Relaxed point defects in NaTh2As3O12 (Cc)

Each is one defect in a periodic cell, named by the atoms that it adds and removes. Nearby atoms may have rearranged, and its site needn't be the most stable one. Unless it was free, the lattice is the bulk crystal's, which may come from another functional.

One O vacancy (As18Na6O71Th12), relaxed in r2SCAN:
107
Lattice="7.6831 3.5042 8.171 -9.054 -10.5125 -0.0141 18.108 0 0.0282" pbc="T T T"
Th 11.791 -2.772 0.333
O -0.421 -8.262 0.384
Th 2.709 -6.282 0.366
O 8.653 -4.904 0.405
O -0.383 -1.339 0.364
Th -6.212 -9.787 0.486
O 11.699 -5.141 0.629
O 2.595 -1.652 0.642
O 2.586 -8.642 0.651
O -3.888 -9.434 1.016
O 5.178 -5.967 0.962
O 14.244 -2.417 0.98
O 2.154 -4.237 1.436
O 11.258 -0.724 1.414
O 11.223 -7.699 1.494
O 4.784 -3.26 1.487
O 13.875 0.307 1.485
O -4.242 -6.734 1.561
As 12.213 -6.363 1.648
As 3.144 -2.898 1.618
As 12.224 0.626 1.624
As 8.806 -4.25 1.946
As -0.254 -7.812 1.997
O 7.277 -3.523 2.047
As 17.867 -0.742 1.963
O 10.025 -3.072 2.066
O 16.318 -0.049 2.068
O 0.9 -6.577 2.186
O 19.067 0.443 2.151
O -1.845 -7.273 2.293
As 5.192 -6.42 2.614
As 14.226 -2.878 2.623
O 3.505 -6.73 2.694
O 12.555 -3.2 2.702
O 6.102 -7.804 2.795
O 15.142 -4.268 2.789
O 5.994 -0.846 2.765
O 3.509 0.274 2.762
As 5.259 0.709 2.797
Na 9.378 -0.863 3.048
O 0.293 -8.955 3.095
Na 9.323 -7.837 3.058
Na 0.336 -4.287 3.133
O 9.242 -5.287 3.201
O 18.305 -1.816 3.183
O 12.215 -5.897 3.286
O 3.151 -2.488 3.271
O 12.25 1.02 3.282
O 5.641 -5.184 3.623
O 14.686 -1.672 3.66
Th 5.672 -2.824 3.807
Th 14.727 0.658 3.845
Th 14.719 -6.218 3.871
Th 2.056 -7.683 4.424
Th 11.066 -4.145 4.446
Th 2.059 -0.664 4.406
O 7.981 -2.12 4.482
O 17.009 1.387 4.48
O -1.199 -5.404 4.556
O 10.95 -1.798 4.722
O 19.937 1.708 4.743
O 1.868 -5.313 4.751
O 4.488 -8.041 5.077
O 13.537 -4.516 5.077
O 4.492 -1.059 5.095
O 13.219 -7.399 5.423
O 10.629 -6.201 5.538
O 1.506 -2.72 5.522
O 10.579 0.784 5.548
O 4.12 -3.813 5.583
O 13.186 -0.292 5.582
As 11.549 -7.591 5.663
As 2.46 -4.081 5.72
As 11.528 -0.576 5.714
O 0.187 -7.488 5.886
As -0.934 -6.237 6.004
As 8.1 -2.723 6.05
As 17.177 0.795 6.047
O -2.483 -6.961 6.089
O 9.313 -3.909 6.195
O 6.553 -3.397 6.176
O 18.382 -0.389 6.208
O 15.632 0.107 6.193
As 4.477 -7.555 6.72
As 13.542 -4.029 6.727
As 4.495 -0.568 6.731
O 2.804 -7.19 6.784
O 11.868 -3.695 6.788
O 20.935 -0.178 6.795
O 5.438 -6.207 6.914
O 14.502 -2.686 6.897
O 5.455 0.788 6.889
Na 8.699 0.876 7.139
Na 8.671 -6.12 7.166
Na 17.765 -2.648 7.176
O 17.673 -5.31 7.336
O 8.564 -1.659 7.273
O 17.637 1.877 7.256
O 20.658 2.536 7.338
O 2.465 -4.454 7.389
O 11.523 -1 7.365
O 13.955 -5.32 7.688
O 13.919 1.7 7.746
O 4.852 -1.809 7.779
Th 4.949 -4.156 7.931
Th 14.036 -0.608 7.928
Th 23.12 2.881 7.92
